Relaxed structures: Fm-3m Co2FeAl(111) on C2/c Y2SiO5(10-1)

6 cells of Co2FeAl(111) on 1 of Y2SiO5(10-1), with [1-21] along [010]; the film is strained by +4.3% and −3.0% in the plane and −0.7% along its normal. The learned potential PET-MAD placed the film on the substrate, for up to three pairs of terminations. DFT then relaxed up to 6 Å on each side of the interface, with the rest of the substrate held and the rest of the film rigid, and the same atoms of each slab alone.

The strained slab of Fm-3m Co2FeAl(111) alone (24 Al, 48 Co and 24 Fe atoms), relaxed in r2SCAN+rVV10:
96
Lattice="6.704 0 0 0 12.4875 0 0 0 25.6" pbc="T T F"
Fe 3.232 1.628 6.8
Fe 6.584 3.709 6.8
Fe 3.232 5.79 6.8
Fe 6.584 7.871 6.8
Fe 3.232 9.953 6.8
Fe 6.584 12.034 6.8
Co 5.498 1.628 7.499
Co 2.146 3.709 7.499
Co 5.498 5.791 7.499
Co 2.146 7.872 7.499
Co 5.498 9.953 7.499
Co 2.146 12.034 7.499
Al 1.05 1.628 8.279
Al 4.402 3.709 8.28
Al 1.05 5.791 8.279
Al 4.402 7.872 8.28
Al 1.05 9.953 8.279
Al 4.402 12.035 8.28
Co 3.308 1.629 9.11
Co 6.66 3.71 9.11
Co 3.308 5.791 9.11
Co 6.66 7.873 9.11
Co 3.308 9.954 9.11
Co 6.66 12.035 9.11
Fe 5.561 1.628 9.967
Fe 2.209 3.709 9.967
Fe 5.561 5.791 9.967
Fe 2.209 7.872 9.967
Fe 5.561 9.953 9.967
Fe 2.209 12.034 9.967
Co 1.11 1.628 10.745
Co 4.462 3.709 10.745
Co 1.11 5.79 10.745
Co 4.462 7.871 10.745
Co 1.11 9.953 10.745
Co 4.462 12.034 10.745
Al 3.366 1.628 11.58
Al 0.014 3.709 11.58
Al 3.366 5.791 11.58
Al 0.014 7.872 11.58
Al 3.366 9.953 11.58
Al 0.014 12.034 11.58
Co 5.627 1.628 12.396
Co 2.275 3.71 12.396
Co 5.627 5.791 12.396
Co 2.275 7.872 12.396
Co 5.627 9.953 12.396
Co 2.275 12.035 12.396
Fe 1.157 1.628 13.204
Fe 4.509 3.71 13.204
Fe 1.157 5.791 13.204
Fe 4.509 7.872 13.204
Fe 1.157 9.953 13.204
Fe 4.509 12.035 13.204
Co 3.392 1.628 14.013
Co 0.04 3.71 14.013
Co 3.392 5.791 14.013
Co 0.04 7.872 14.013
Co 3.392 9.953 14.013
Co 0.04 12.035 14.013
Al 5.627 1.628 14.822
Al 2.275 3.71 14.822
Al 5.627 5.791 14.822
Al 2.275 7.872 14.822
Al 5.627 9.953 14.822
Al 2.275 12.035 14.822
Co 1.157 1.628 15.631
Co 4.509 3.71 15.631
Co 1.157 5.791 15.631
Co 4.509 7.872 15.631
Co 1.157 9.953 15.631
Co 4.509 12.035 15.631
Fe 3.392 1.628 16.44
Fe 0.04 3.71 16.44
Fe 3.392 5.791 16.44
Fe 0.04 7.872 16.44
Fe 3.392 9.953 16.44
Fe 0.04 12.035 16.44
Co 5.627 1.628 17.248
Co 2.275 3.71 17.248
Co 5.627 5.791 17.248
Co 2.275 7.872 17.248
Co 5.627 9.953 17.248
Co 2.275 12.035 17.248
Al 1.157 1.628 18.057
Al 4.509 3.71 18.057
Al 1.157 5.791 18.057
Al 4.509 7.872 18.057
Al 1.157 9.953 18.057
Al 4.509 12.035 18.057
Co 3.392 1.628 18.866
Co 0.04 3.71 18.866
Co 3.392 5.791 18.866
Co 0.04 7.872 18.866
Co 3.392 9.953 18.866
Co 0.04 12.035 18.866

The interface (24 Al, 48 Co, 24 Fe, 80 O, 16 Si and 32 Y atoms), relaxed in r2SCAN+rVV10:
224
Lattice="6.704 0 0 0 12.4875 0 0 0 46.08" pbc="T T F"
O 0.395 9.418 6.538
O 2.984 3.178 6.564
O 1.784 0.654 6.7
O 1.585 6.897 6.704
Y 1.71 4.808 7.263
Y 1.655 11.051 7.257
Si 2.59 1.858 7.414
Si 0.768 8.102 7.402
O 6.327 4.35 7.493
O 3.739 10.589 7.494
Y 5.967 2.315 8.207
O 6.143 7.563 8.229
Y 4.083 8.552 8.209
O 3.911 1.316 8.251
O 1.522 2.506 8.528
O 1.824 8.751 8.529
O 6.327 0.091 8.896
O 3.731 6.327 8.896
Y 5.83 5.545 9.299
Y 4.233 11.784 9.303
O 1.383 5.298 9.476
O 1.971 11.54 9.472
O 5.968 3.351 10.09
Si 2.751 5.924 10.136
O 4.085 9.591 10.091
Si 0.605 12.168 10.132
Y 1.646 3.095 10.666
Y 1.706 9.342 10.666
O 3.372 4.613 10.871
O 6.68 10.858 10.863
O 0.918 0.916 11.102
O 2.44 7.162 11.102
O 5.743 5.852 11.62
O 4.314 12.095 11.622
O 3.344 2.121 11.907
O 0.009 8.365 11.907
Y 5.062 3.652 12.098
Y 4.994 9.896 12.098
Si 3.963 0.807 12.649
O 0.649 3.321 12.578
Si 6.093 7.051 12.649
O 2.703 9.565 12.578
Y 0.849 1.166 13.321
Y 2.503 7.409 13.321
O 5.29 1.431 13.393
O 4.766 7.675 13.393
O 2.914 0.32 13.796
O 0.438 6.564 13.796
O 2.914 5.276 13.996
O 0.438 11.52 13.996
O 5.29 4.165 14.398
O 4.766 10.408 14.398
Y 0.849 4.43 14.471
Y 2.503 10.674 14.471
Si 3.963 4.789 15.142
Si 6.093 11.032 15.142
O 0.649 2.274 15.213
O 2.703 8.518 15.213
Y 5.062 1.943 15.694
Y 4.994 8.187 15.694
O 3.344 3.474 15.885
O 0.009 9.718 15.885
O 4.334 6.005 16.136
O 5.722 12.249 16.136
O 0.982 4.715 16.722
O 2.37 10.959 16.722
O 3.361 1.002 16.973
O 6.695 7.246 16.973
Y 1.642 2.533 17.164
Y 1.71 8.777 17.164
O 6.055 2.202 17.645
O 4.001 8.446 17.645
Si 0.611 5.932 17.716
Si 2.741 12.175 17.716
Y 5.855 0.046 18.387
Y 4.201 6.29 18.387
O 1.414 0.312 18.46
O 1.938 6.556 18.46
O 6.266 5.444 18.862
O 3.79 11.688 18.862
O 3.79 4.157 19.062
O 6.266 10.4 19.062
O 1.414 3.046 19.465
Y 5.855 3.311 19.537
O 1.938 9.289 19.465
Y 4.201 9.555 19.537
Si 2.741 3.669 20.209
Si 0.611 9.913 20.209
O 6.055 1.155 20.28
O 4.001 7.399 20.28
Y 1.642 0.824 20.76
Y 1.71 7.068 20.76
O 3.385 2.331 20.898
O 6.676 8.592 20.927
O 2.387 4.881 21.214
O 0.961 11.127 21.216
O 5.821 3.534 21.771
O 4.238 9.801 21.786
O 0.07 6.1 22.029
O 3.263 12.328 22.11
Y 5.067 1.35 22.18
Y 4.97 7.624 22.189
Si 6.091 4.793 22.719
O 0.706 1.133 22.783
O 2.614 7.38 22.796
Si 3.971 11.02 22.796
O 4.698 5.46 23.272
O 5.351 11.667 23.392
Y 2.43 5.238 23.497
Y 0.954 11.509 23.491
O 2.831 3.083 23.891
O 0.294 4.413 24.042
O 0.478 9.468 24.123
O 3.042 10.608 24.089
O 5.249 1.819 24.357
O 4.801 8.151 24.389
Y 0.838 2.151 24.758
Y 2.484 8.373 24.786
Si 3.962 2.622 24.962
Si 6.054 8.88 25.116
O 3.037 6.26 25.411
O 0.365 0.027 25.454
Y 5.242 5.832 25.501
O 3.134 1.357 25.664
O 0.213 7.571 25.664
Y 4.835 12.171 25.657
O 4.547 3.815 25.825
O 5.422 9.986 26.136
Co 0.466 12.312 27.346
Co 3.109 6.116 27.367
Co 3.399 1.683 27.543
Co 0.374 7.623 27.547
Co 3.601 9.933 27.509
Co 0.161 3.832 27.636
Fe 5.921 10.075 28.204
Fe 5.8 1.683 28.31
Fe 2.471 3.854 28.365
Fe 5.715 5.868 28.43
Fe 2.493 8.06 28.441
Fe 2.564 12.07 28.397
Co 4.801 12.099 28.948
Co 1.365 1.79 28.98
Co 1.294 5.834 29.044
Co 4.791 7.994 28.996
Co 1.423 10.085 29.023
Co 4.724 3.769 29.068
Al 3.641 1.695 29.934
Al 3.591 5.91 29.864
Al 3.682 10.05 29.925
Al 0.323 12.151 29.857
Al 0.268 3.795 30.002
Al 0.307 7.991 29.958
Co 5.916 1.71 30.721
Co 2.553 3.812 30.735
Co 5.935 10.071 30.675
Co 2.564 12.121 30.744
Co 5.873 5.889 30.76
Co 2.568 7.974 30.779
Fe 4.82 7.983 31.541
Fe 1.463 10.055 31.546
Fe 4.828 12.126 31.529
Fe 1.459 1.72 31.551
Fe 4.797 3.799 31.556
Fe 1.449 5.889 31.563
Co 3.708 5.889 32.337
Co 0.364 12.133 32.335
Co 3.713 1.72 32.352
Co 0.359 3.803 32.377
Co 0.36 7.971 32.365
Co 3.719 10.056 32.351
Al 5.983 1.726 33.187
Al 2.631 3.807 33.187
Al 5.983 5.888 33.187
Al 2.631 7.97 33.187
Al 5.983 10.051 33.187
Al 2.631 12.132 33.187
Co 1.514 1.726 33.996
Co 4.866 3.807 33.996
Co 1.514 5.888 33.996
Co 4.866 7.97 33.996
Co 1.514 10.051 33.996
Co 4.866 12.132 33.996
Fe 3.749 1.726 34.805
Fe 0.397 3.807 34.805
Fe 3.749 5.888 34.805
Fe 0.397 7.97 34.805
Fe 3.749 10.051 34.805
Fe 0.397 12.132 34.805
Co 5.983 1.726 35.614
Co 2.631 3.807 35.614
Co 5.983 5.888 35.614
Co 2.631 7.97 35.614
Co 5.983 10.051 35.614
Co 2.631 12.132 35.614
Al 1.514 1.726 36.422
Al 4.866 3.807 36.422
Al 1.514 5.888 36.422
Al 4.866 7.97 36.422
Al 1.514 10.051 36.422
Al 4.866 12.132 36.422
Co 3.749 1.726 37.231
Co 0.397 3.807 37.231
Co 3.749 5.888 37.231
Co 0.397 7.97 37.231
Co 3.749 10.051 37.231
Co 0.397 12.132 37.231
Fe 5.983 1.726 38.04
Fe 2.631 3.807 38.04
Fe 5.983 5.888 38.04
Fe 2.631 7.97 38.04
Fe 5.983 10.051 38.04
Fe 2.631 12.132 38.04
Co 1.514 1.726 38.849
Co 4.866 3.807 38.849
Co 1.514 5.888 38.849
Co 4.866 7.97 38.849
Co 1.514 10.051 38.849
Co 4.866 12.132 38.849
Al 3.749 1.726 39.658
Al 0.397 3.807 39.658
Al 3.749 5.888 39.658
Al 0.397 7.97 39.658
Al 3.749 10.051 39.658
Al 0.397 12.132 39.658

The strained slab of Fm-3m Co2FeAl(111) alone (24 Al, 48 Co and 24 Fe atoms), relaxed in r2SCAN+rVV10:
96
Lattice="6.704 0 0 0 12.4875 0 0 0 25.6" pbc="T T F"
Co 3.507 1.643 6.76
Co 0.155 3.724 6.76
Co 3.507 5.805 6.76
Co 0.155 7.887 6.76
Co 3.507 9.968 6.76
Co 0.155 12.049 6.76
Fe 5.779 1.643 7.58
Fe 2.427 3.724 7.58
Fe 5.779 5.805 7.58
Fe 2.427 7.887 7.58
Fe 5.779 9.968 7.58
Fe 2.427 12.049 7.58
Co 1.334 1.643 8.205
Co 4.686 3.724 8.205
Co 1.334 5.805 8.205
Co 4.686 7.886 8.205
Co 1.334 9.968 8.205
Co 4.686 12.049 8.205
Al 3.589 1.643 9.141
Al 0.237 3.724 9.141
Al 3.589 5.805 9.141
Al 0.237 7.886 9.141
Al 3.589 9.968 9.141
Al 0.237 12.049 9.141
Co 5.855 1.643 9.938
Co 2.503 3.724 9.938
Co 5.855 5.805 9.938
Co 2.503 7.886 9.938
Co 5.855 9.968 9.938
Co 2.503 12.049 9.938
Fe 1.404 1.643 10.754
Fe 4.756 3.724 10.754
Fe 1.404 5.805 10.754
Fe 4.756 7.887 10.754
Fe 1.404 9.968 10.754
Fe 4.756 12.049 10.754
Co 3.657 1.643 11.562
Co 0.305 3.724 11.562
Co 3.657 5.805 11.562
Co 0.305 7.886 11.562
Co 3.657 9.968 11.562
Co 0.305 12.049 11.562
Al 5.928 1.643 12.396
Al 2.576 3.724 12.396
Al 5.928 5.805 12.396
Al 2.576 7.886 12.396
Al 5.928 9.968 12.396
Al 2.576 12.049 12.396
Co 1.458 1.643 13.204
Co 4.81 3.724 13.204
Co 1.458 5.805 13.204
Co 4.81 7.886 13.204
Co 1.458 9.968 13.204
Co 4.81 12.049 13.204
Fe 3.693 1.643 14.013
Fe 0.341 3.724 14.013
Fe 3.693 5.805 14.013
Fe 0.341 7.886 14.013
Fe 3.693 9.968 14.013
Fe 0.341 12.049 14.013
Co 5.928 1.643 14.822
Co 2.576 3.724 14.822
Co 5.928 5.805 14.822
Co 2.576 7.886 14.822
Co 5.928 9.968 14.822
Co 2.576 12.049 14.822
Al 1.458 1.643 15.631
Al 4.81 3.724 15.631
Al 1.458 5.805 15.631
Al 4.81 7.886 15.631
Al 1.458 9.968 15.631
Al 4.81 12.049 15.631
Co 3.693 1.643 16.44
Co 0.341 3.724 16.44
Co 3.693 5.805 16.44
Co 0.341 7.886 16.44
Co 3.693 9.968 16.44
Co 0.341 12.049 16.44
Fe 5.928 1.643 17.248
Fe 2.576 3.724 17.248
Fe 5.928 5.805 17.248
Fe 2.576 7.886 17.248
Fe 5.928 9.968 17.248
Fe 2.576 12.049 17.248
Co 1.458 1.643 18.057
Co 4.81 3.724 18.057
Co 1.458 5.805 18.057
Co 4.81 7.886 18.057
Co 1.458 9.968 18.057
Co 4.81 12.049 18.057
Al 3.693 1.643 18.866
Al 0.341 3.724 18.866
Al 3.693 5.805 18.866
Al 0.341 7.886 18.866
Al 3.693 9.968 18.866
Al 0.341 12.049 18.866

The interface (24 Al, 48 Co, 24 Fe, 80 O, 16 Si and 32 Y atoms), relaxed in r2SCAN+rVV10:
224
Lattice="6.704 0 0 0 12.4875 0 0 0 48" pbc="T T F"
O 2.984 3.178 7.419
O 0.395 9.418 7.394
O 1.784 0.654 7.556
O 1.585 6.897 7.559
Y 1.71 4.808 8.118
Y 1.655 11.051 8.113
Si 2.59 1.858 8.269
O 6.327 4.35 8.348
Si 0.768 8.102 8.257
O 3.739 10.589 8.349
O 3.911 1.316 9.106
Y 5.967 2.315 9.063
O 6.143 7.563 9.084
Y 4.083 8.552 9.065
O 1.522 2.506 9.383
O 1.824 8.751 9.384
O 6.327 0.091 9.751
O 3.731 6.327 9.751
Y 5.83 5.545 10.154
Y 4.233 11.784 10.159
O 1.383 5.298 10.331
O 1.971 11.54 10.327
O 5.968 3.351 10.945
O 4.085 9.591 10.946
Si 2.751 5.924 10.991
Si 0.605 12.168 10.987
Y 1.646 3.095 11.521
Y 1.706 9.342 11.521
O 3.372 4.613 11.726
O 6.68 10.858 11.718
O 0.918 0.916 11.958
O 2.44 7.162 11.957
O 5.743 5.852 12.475
O 4.314 12.095 12.477
O 3.344 2.121 12.762
O 0.009 8.365 12.762
Y 5.062 3.652 12.953
Y 4.994 9.896 12.953
O 0.649 3.321 13.433
O 2.703 9.565 13.433
Si 3.963 0.807 13.505
Si 6.093 7.051 13.505
Y 0.849 1.166 14.176
O 5.29 1.431 14.249
Y 2.503 7.409 14.176
O 4.766 7.675 14.249
O 2.914 0.32 14.651
O 0.438 6.564 14.651
O 2.914 5.276 14.851
O 0.438 11.52 14.851
O 5.29 4.165 15.254
Y 0.849 4.43 15.326
O 4.766 10.408 15.254
Y 2.503 10.674 15.326
Si 3.963 4.789 15.997
Si 6.093 11.032 15.997
O 0.649 2.274 16.069
O 2.703 8.518 16.069
Y 5.062 1.943 16.549
Y 4.994 8.187 16.549
O 3.344 3.474 16.74
O 0.009 9.718 16.74
O 4.334 6.005 16.991
O 5.722 12.249 16.991
O 0.982 4.715 17.578
O 2.37 10.959 17.578
O 3.361 1.002 17.828
O 6.695 7.246 17.828
Y 1.642 2.533 18.02
Y 1.71 8.777 18.02
O 6.055 2.202 18.5
O 4.001 8.446 18.5
Si 0.611 5.932 18.571
Si 2.741 12.175 18.571
Y 5.855 0.046 19.242
Y 4.201 6.29 19.242
O 1.414 0.312 19.315
O 1.938 6.556 19.315
O 6.266 5.444 19.717
O 3.79 11.688 19.717
O 3.79 4.157 19.917
O 6.266 10.4 19.917
O 1.414 3.046 20.32
O 1.938 9.289 20.32
Y 5.855 3.311 20.392
Y 4.201 9.555 20.392
O 6.055 1.155 21.135
Si 2.741 3.669 21.064
O 4.001 7.399 21.135
Si 0.611 9.913 21.064
Y 1.642 0.824 21.615
Y 1.71 7.068 21.615
O 3.405 2.305 21.692
O 6.672 8.598 21.773
O 2.414 4.851 22.114
O 0.962 11.126 22.072
O 4.199 9.791 22.65
O 5.841 3.513 22.65
O 0.044 6.098 22.724
Y 5.038 1.341 23.012
Y 4.992 7.619 23.017
O 3.244 12.326 22.969
Si 6.149 4.824 23.514
O 0.631 1.083 23.632
Si 3.952 11.019 23.65
O 2.62 7.291 23.687
O 4.777 5.534 24.067
O 5.335 11.655 24.246
Y 0.919 11.49 24.343
O 2.729 2.843 24.506
Y 2.621 5.134 24.455
O 0.509 9.374 24.798
O 0.346 4.502 24.865
O 3.031 10.63 24.957
O 5.176 1.809 25.22
O 4.847 8.142 25.24
Y 0.749 2.155 25.555
Y 2.515 8.382 25.59
Si 3.837 2.615 25.675
Si 6.112 8.918 25.887
O 4.17 4.055 26.217
Y 5.382 5.854 26.316
O 0.363 0.032 26.363
O 3.081 6.372 26.386
Y 4.773 12.163 26.506
O 3.066 1.496 26.604
O 0.256 7.692 26.61
O 5.622 10.091 26.87
Al 3.088 6.139 28.206
Al 0.471 12.456 28.212
Al 3.284 1.66 28.427
Al 0.213 3.864 28.436
Al 0.234 7.707 28.444
Al 3.265 10.055 28.469
Co 5.794 10.112 28.925
Co 5.694 1.787 29.088
Co 5.569 5.815 29.142
Co 2.462 3.877 29.208
Co 2.358 8.07 29.311
Co 2.441 12.109 29.311
Fe 4.644 7.985 29.832
Fe 4.715 12.167 29.776
Fe 1.265 1.793 29.901
Fe 1.237 5.885 29.924
Fe 1.235 10.096 29.976
Fe 4.64 3.782 30.053
Co 3.502 5.926 30.715
Co 0.206 12.182 30.722
Co 3.531 1.731 30.794
Co 0.18 3.837 30.816
Co 0.169 7.998 30.792
Co 3.541 10.073 30.794
Al 5.786 10.099 31.525
Al 5.8 1.73 31.571
Al 2.441 3.836 31.608
Al 5.77 5.929 31.591
Al 2.446 7.99 31.636
Al 2.455 12.153 31.638
Co 1.344 1.754 32.386
Co 4.701 3.828 32.405
Co 1.329 5.91 32.385
Co 4.706 8.019 32.366
Co 1.334 10.074 32.389
Co 4.716 12.155 32.359
Fe 3.6 1.74 33.207
Fe 0.25 3.829 33.227
Fe 3.592 5.924 33.188
Fe 0.24 7.996 33.209
Fe 3.607 10.08 33.208
Fe 0.245 12.159 33.189
Co 5.863 1.751 34.028
Co 2.511 3.832 34.028
Co 5.863 5.913 34.028
Co 2.511 7.994 34.028
Co 5.863 10.076 34.028
Co 2.511 12.157 34.028
Al 1.393 1.751 34.837
Al 4.745 3.832 34.837
Al 1.393 5.913 34.837
Al 4.745 7.994 34.837
Al 1.393 10.076 34.837
Al 4.745 12.157 34.837
Co 3.628 1.751 35.646
Co 0.276 3.832 35.646
Co 3.628 5.913 35.646
Co 0.276 7.994 35.646
Co 3.628 10.076 35.646
Co 0.276 12.157 35.646
Fe 5.863 1.751 36.455
Fe 2.511 3.832 36.455
Fe 5.863 5.913 36.455
Fe 2.511 7.994 36.455
Fe 5.863 10.076 36.455
Fe 2.511 12.157 36.455
Co 1.393 1.751 37.264
Co 4.745 3.832 37.264
Co 1.393 5.913 37.264
Co 4.745 7.994 37.264
Co 1.393 10.076 37.264
Co 4.745 12.157 37.264
Al 3.628 1.751 38.072
Al 0.276 3.832 38.072
Al 3.628 5.913 38.072
Al 0.276 7.994 38.072
Al 3.628 10.076 38.072
Al 0.276 12.157 38.072
Co 5.863 1.751 38.881
Co 2.511 3.832 38.881
Co 5.863 5.913 38.881
Co 2.511 7.994 38.881
Co 5.863 10.076 38.881
Co 2.511 12.157 38.881
Fe 1.393 1.751 39.69
Fe 4.745 3.832 39.69
Fe 1.393 5.913 39.69
Fe 4.745 7.994 39.69
Fe 1.393 10.076 39.69
Fe 4.745 12.157 39.69
Co 3.628 1.751 40.499
Co 0.276 3.832 40.499
Co 3.628 5.913 40.499
Co 0.276 7.994 40.499
Co 3.628 10.076 40.499
Co 0.276 12.157 40.499

The strained slab of Fm-3m Co2FeAl(111) alone (24 Al, 48 Co and 24 Fe atoms), relaxed in r2SCAN+rVV10:
96
Lattice="6.704 0 0 0 12.4875 0 0 0 25.6" pbc="T T F"
Al 3.439 1.775 6.776
Al 0.087 3.856 6.776
Al 3.439 5.937 6.776
Al 0.087 8.019 6.776
Al 3.439 10.1 6.776
Al 0.087 12.181 6.776
Co 5.719 1.775 7.579
Co 2.367 3.856 7.579
Co 5.719 5.937 7.579
Co 2.367 8.019 7.579
Co 5.719 10.1 7.579
Co 2.367 12.181 7.579
Fe 1.274 1.775 8.228
Fe 4.626 3.856 8.228
Fe 1.274 5.937 8.228
Fe 4.626 8.019 8.228
Fe 1.274 10.1 8.228
Fe 4.626 12.181 8.228
Co 3.524 1.775 9.163
Co 0.172 3.856 9.163
Co 3.524 5.937 9.163
Co 0.172 8.019 9.163
Co 3.524 10.1 9.163
Co 0.172 12.181 9.163
Al 5.79 1.775 9.962
Al 2.439 3.856 9.962
Al 5.79 5.937 9.962
Al 2.439 8.019 9.962
Al 5.79 10.1 9.962
Al 2.439 12.181 9.962
Co 1.341 1.775 10.754
Co 4.693 3.856 10.754
Co 1.341 5.937 10.754
Co 4.693 8.019 10.754
Co 1.341 10.1 10.754
Co 4.693 12.181 10.754
Fe 3.592 1.775 11.568
Fe 0.24 3.856 11.568
Fe 3.592 5.937 11.568
Fe 0.24 8.019 11.568
Fe 3.592 10.1 11.568
Fe 0.24 12.181 11.568
Co 5.851 1.775 12.396
Co 2.498 3.856 12.396
Co 5.851 5.937 12.396
Co 2.498 8.019 12.396
Co 5.851 10.1 12.396
Co 2.498 12.181 12.396
Al 1.381 1.775 13.204
Al 4.733 3.856 13.204
Al 1.381 5.937 13.204
Al 4.733 8.019 13.204
Al 1.381 10.1 13.204
Al 4.733 12.181 13.204
Co 3.616 1.775 14.013
Co 0.264 3.856 14.013
Co 3.616 5.937 14.013
Co 0.264 8.019 14.013
Co 3.616 10.1 14.013
Co 0.264 12.181 14.013
Fe 5.851 1.775 14.822
Fe 2.498 3.856 14.822
Fe 5.851 5.937 14.822
Fe 2.498 8.019 14.822
Fe 5.851 10.1 14.822
Fe 2.498 12.181 14.822
Co 1.381 1.775 15.631
Co 4.733 3.856 15.631
Co 1.381 5.937 15.631
Co 4.733 8.019 15.631
Co 1.381 10.1 15.631
Co 4.733 12.181 15.631
Al 3.616 1.775 16.44
Al 0.264 3.856 16.44
Al 3.616 5.937 16.44
Al 0.264 8.019 16.44
Al 3.616 10.1 16.44
Al 0.264 12.181 16.44
Co 5.851 1.775 17.248
Co 2.498 3.856 17.248
Co 5.851 5.937 17.248
Co 2.498 8.019 17.248
Co 5.851 10.1 17.248
Co 2.498 12.181 17.248
Fe 1.381 1.775 18.057
Fe 4.733 3.856 18.057
Fe 1.381 5.937 18.057
Fe 4.733 8.019 18.057
Fe 1.381 10.1 18.057
Fe 4.733 12.181 18.057
Co 3.616 1.775 18.866
Co 0.264 3.856 18.866
Co 3.616 5.937 18.866
Co 0.264 8.019 18.866
Co 3.616 10.1 18.866
Co 0.264 12.181 18.866
